Relaxed structures from a DFT study of the aqueous equilibrium [Fe(H2O)6]³⁺ + C2H3N3 ⇌ [Fe(C2H3N3)(H2O)5]³⁺ + H2O; ligand, in any protonation state: 1,2,3-triazole

They can include metastable forms and fragments. Learned potentials proposed many of the starting structures.

A dissolved species (2 C, 1 Fe, 13 H, 3 N and 5 O atoms, charge +3, sextet), relaxed in B3LYP-D4 in a continuum of water:
24
pbc="F F F"
Fe -0.723 -0.484 -0.171
C 2.368 2.31 0.732
C 1.034 1.961 0.752
N 0.949 0.729 0.18
N 2.134 0.305 -0.187
N 2.979 1.254 0.145
H 2.909 3.188 1.075
H 0.164 2.495 1.125
O -1.893 0.702 0.996
O -2.259 -1.748 -0.66
O 0.543 -1.617 -1.299
O -1.304 0.619 -1.796
O -0.34 -1.64 1.475
H -0.772 0.525 -2.607
H -1.065 -1.815 2.102
H -1.656 0.845 1.931
H -2.567 -1.778 -1.583
H 0.445 -2.586 -1.289
H 3.977 1.134 -0.051
H -1.456 1.573 -1.665
H -2.247 -2.663 -0.325
H -2.857 0.57 0.959
H 1.494 -1.404 -1.187
H 0.143 -2.476 1.347

A dissolved species (2 C, 1 Fe, 15 H, 3 N and 6 O atoms, charge +3, sextet), relaxed in B3LYP-D4 in a continuum of water:
27
pbc="F F F"
Fe -0.709 0.312 -0.179
C 2.935 -0.961 1.633
C 1.592 -0.656 1.721
N 1.198 -0.277 0.475
N 2.205 -0.332 -0.363
N 3.241 -0.738 0.334
H 3.665 -1.303 2.361
H 0.911 -0.685 2.567
O -1.879 -0.783 1.199
O 0.261 0.378 -2.147
O -0.829 -1.794 -0.889
O -0.37 2.346 -0.696
O -2.501 0.603 -1.151
O -0.802 1.464 1.625
H 4.149 -0.85 -0.127
H -2.141 -1.661 0.873
H -2.676 -0.362 1.568
H 1.198 0.108 -2.045
H -0.127 -0.233 -2.797
H -1.485 -1.905 -1.599
H -0.004 -2.168 -1.245
H -1.03 3.004 -0.413
H -0.247 2.455 -1.655
H -3.117 -0.148 -1.224
H -2.484 1.044 -2.019
H -0.136 2.166 1.727
H -0.817 0.978 2.468

A dissolved species (2 C, 1 Fe, 13 H, 3 N and 5 O atoms, charge +3, sextet), relaxed in B3LYP-D4 in a continuum of water:
24
pbc="F F F"
Fe -0.239 1.305 0.076
C -0.341 -3.123 -0.566
C 0.932 -3.013 -0.031
N 1.086 -1.698 0.223
N 0.033 -0.996 -0.103
N -0.821 -1.864 -0.577
H -0.914 -3.976 -0.924
H 1.705 -3.748 0.177
O 1.712 1.064 0.806
O -2.094 0.744 -0.698
O -0.948 0.829 1.965
O -0.462 3.098 0.199
O 0.522 1.281 -1.852
H 1.895 -1.203 0.623
H -1.735 -1.521 -0.9
H 1.856 1.321 1.734
H 2.42 1.484 0.287
H -2.865 0.887 -0.121
H -2.329 1.099 -1.573
H -1.007 1.562 2.601
H -0.633 0.052 2.458
H 0.224 3.695 0.541
H 0.863 2.127 -2.191
H 1.141 0.592 -2.151

A dissolved species (2 C, 1 Fe, 13 H, 3 N and 5 O atoms, charge +3, sextet), relaxed in B3LYP-D4 in a continuum of water:
24
pbc="F F F"
Fe 0.498 -0.187 0.693
C -1.409 0.513 -3.041
C -0.456 -0.147 -2.294
N -0.583 0.312 -1.018
N -1.543 1.202 -0.937
N -2.033 1.319 -2.149
H -1.683 0.474 -4.092
H 0.283 -0.892 -2.575
O -0.663 1.194 1.683
O 1.434 -0.499 2.481
O -0.817 -1.724 1.066
O 1.902 1.224 0.206
O 1.665 -1.558 -0.22
H 1.903 -1.338 2.634
H -1.335 1.603 1.097
H 2.493 1.523 0.921
H -1.766 -1.586 0.895
H 2.612 -1.398 -0.38
H -2.805 1.97 -2.321
H 1.641 2.018 -0.296
H 1.529 -2.513 -0.094
H -0.749 -2.159 1.935
H -1.129 0.893 2.485
H 1.011 -0.241 3.319

A dissolved species (2 C, 1 Fe, 13 H, 3 N and 5 O atoms, charge +3, sextet), relaxed in B3LYP-D4 in a continuum of water:
24
pbc="F F F"
Fe -0.481 -0.377 1.001
C 0.38 1.975 -2.637
C 0.546 0.701 -3.155
N 0.335 -0.127 -2.113
N 0.059 0.517 -1.01
N 0.087 1.782 -1.335
H 0.448 2.963 -3.085
H 0.788 0.342 -4.153
O -0.6 -1.156 2.898
O -0.468 1.633 1.542
O -2.251 -0.447 0.63
O -0.053 -2.143 -0.043
O 1.607 -0.308 1.37
H 0.369 -1.155 -2.083
H -0.1 2.481 -0.603
H 0.195 -1.517 3.329
H -1.334 -1.762 3.097
H 0.222 1.94 2.156
H -1.309 2.017 1.844
H -2.669 -0.946 -0.092
H 0.746 -2.643 0.2
H -0.776 -2.789 -0.129
H 2.055 -1.138 1.607
H 2.204 0.158 0.762

A dissolved species (2 C, 1 Fe, 13 H, 3 N and 5 O atoms, charge +3, sextet), relaxed in B3LYP-D4 in a continuum of water:
24
pbc="F F F"
Fe -0.19 0.16 0.796
C -0.102 -1.334 -1.976
C 0.351 -1.07 -3.252
N 0.874 0.176 -3.169
N 0.778 0.681 -1.96
N 0.186 -0.233 -1.23
H -0.596 -2.209 -1.563
H 0.341 -1.645 -4.174
O 0.277 2.086 0.327
O -0.531 0.709 2.741
O -2.175 0.492 0.445
O -0.621 -1.801 1.131
O 1.749 -0.237 1.321
H 1.31 0.726 -3.914
H 0.752 2.635 0.977
H 0.704 2.207 -0.547
H -1.287 1.285 2.954
H 0.216 0.987 3.301
H -2.828 -0.125 0.822
H -2.519 1.394 0.576
H 0.043 -2.482 0.918
H -1.012 -2.04 1.991
H 2.359 0.512 1.445
H 1.92 -0.873 2.038

A dissolved species (2 C, 1 Fe, 13 H, 3 N and 5 O atoms, charge +3, sextet), relaxed in B3LYP-D4 in a continuum of water:
24
pbc="F F F"
Fe -1.064 -0.216 0.054
C 3.181 0.894 -0.152
C 2.619 2.159 -0.23
N 1.289 1.95 -0.181
N 0.985 0.682 -0.082
N 2.131 0.055 -0.066
H 4.213 0.551 -0.154
H 3.057 3.151 -0.312
O -0.93 -0.515 -2.01
O -2.759 -1.393 0.192
O 0.128 -1.989 0.134
O -1.818 1.426 -0.073
O -0.801 -0.154 2.113
H 0.531 2.643 -0.213
H 2.119 -0.972 0.01
H -1.473 0.082 -2.554
H -1.088 -1.414 -2.346
H -3.571 -0.956 0.504
H -2.687 -2.23 0.682
H 0.099 -2.503 0.96
H 0.055 -2.635 -0.589
H -2.027 1.9 -0.896
H -1.361 0.476 2.598
H -0.828 -0.991 2.61

A dissolved species (2 C, 1 Fe, 13 H, 3 N and 5 O atoms, charge +3, sextet), relaxed in B3LYP-D4 in a continuum of water:
24
pbc="F F F"
Fe 0.327 0.662 0.39
C -0.46 -2.332 -0.194
C -1.008 -3.048 -1.238
N -1.215 -2.122 -2.204
N -0.842 -0.918 -1.833
N -0.383 -1.039 -0.611
H -0.131 -2.65 0.791
H -1.257 -4.098 -1.365
O 0.238 1.555 -1.435
O 2.275 0.115 0.122
O -1.569 1.293 0.842
O 0.332 -0.36 2.153
O 1.027 2.404 1.211
H -1.609 -2.265 -3.138
H 0.001 2.497 -1.505
H -0.261 1.058 -2.117
H 2.821 0.632 -0.498
H 2.826 -0.077 0.902
H -1.95 2.016 0.313
H -1.791 1.468 1.774
H -0.499 -0.738 2.493
H 0.799 0.037 2.91
H 1.9 2.746 0.945
H 0.427 3.166 1.292

A dissolved species (2 C, 1 Fe, 13 H, 3 N and 5 O atoms, charge +3, sextet), relaxed in B3LYP-D4 in a continuum of water:
24
pbc="F F F"
Fe -1.04 -0.337 0.115
C 2.372 2.417 -0.18
C 3.049 1.208 -0.228
N 2.087 0.269 -0.144
N 0.89 0.785 -0.05
N 1.072 2.08 -0.072
H 2.712 3.449 -0.213
H 4.105 0.964 -0.312
O -0.919 -0.458 -1.978
O -2.561 -1.726 0.093
O 0.349 -1.97 0.016
O -2.003 1.199 0.203
O -0.712 -0.423 2.158
H 2.17 -0.757 -0.145
H 0.255 2.701 -0.008
H -0.943 0.389 -2.457
H -1.584 -1.029 -2.402
H -3.425 -1.468 0.458
H -2.368 -2.621 0.424
H 0.409 -2.575 0.775
H 0.313 -2.53 -0.779
H -2.34 1.673 -0.576
H -1.35 0.045 2.724
H -0.539 -1.283 2.58

A dissolved species with 12 outer waters (2 C, 1 Fe, 37 H, 3 N and 17 O atoms, charge +3, sextet), relaxed in B3LYP-D4 in a continuum of water:
60
pbc="F F F"
Fe 0.569 -0.211 -0.099
C -0.179 1.53 -3.953
C 0.683 1.042 -2.99
N -0.085 0.648 -1.942
N -1.351 0.868 -2.206
N -1.409 1.395 -3.411
H -0.016 1.947 -4.944
H 1.765 0.953 -2.984
O -0.922 0.791 0.861
O 1.144 -0.868 1.728
O -0.737 -1.77 -0.43
O 1.865 1.343 -0.068
O 2.028 -1.34 -0.931
H 1.764 -1.639 1.873
H -1.204 1.718 0.637
H 2.549 1.399 0.651
H -1.696 -1.526 -0.509
H 2.94 -1.148 -0.536
H -2.366 1.606 -3.82
H 1.535 2.27 -0.284
H 1.909 -2.326 -0.838
H -0.682 -2.582 0.141
H -1.018 0.623 1.835
H 0.53 -0.737 2.496
O 1.848 -3.958 -0.365
H 2.125 -4.687 -0.939
H 0.963 -4.193 -0.005
O -3.22 -0.736 -0.905
H -3.588 -0.371 -0.085
H -2.686 -0.004 -1.3
O -0.779 -0.065 3.39
H -1.471 -0.658 3.72
H -0.544 0.539 4.143
O 3.825 1.369 1.748
H 3.587 1.243 2.681
H 4.433 2.126 1.735
O -3.933 1.696 -4.318
H -4.378 2.519 -4.063
H -4.412 0.975 -3.833
O -0.137 1.597 5.432
H 0.754 1.439 5.784
H -0.135 2.533 5.175
O -1.686 3.236 0.106
H -2.355 3.179 -0.597
H -2.067 3.822 0.779
O 4.326 -1.011 0.316
H 4.081 -1.688 0.981
H 4.266 -0.164 0.808
O 2.912 -2.838 1.887
H 2.637 -3.432 1.149
H 3.027 -3.399 2.669
O 0.911 3.69 -0.721
H -0.032 3.648 -0.439
H 1.29 4.446 -0.247
O -5.133 -0.341 -2.936
H -5.241 -1.145 -3.468
H -4.511 -0.592 -2.215
O -0.561 -4.06 0.947
H -1.295 -4.678 0.8
H -0.441 -4.021 1.91
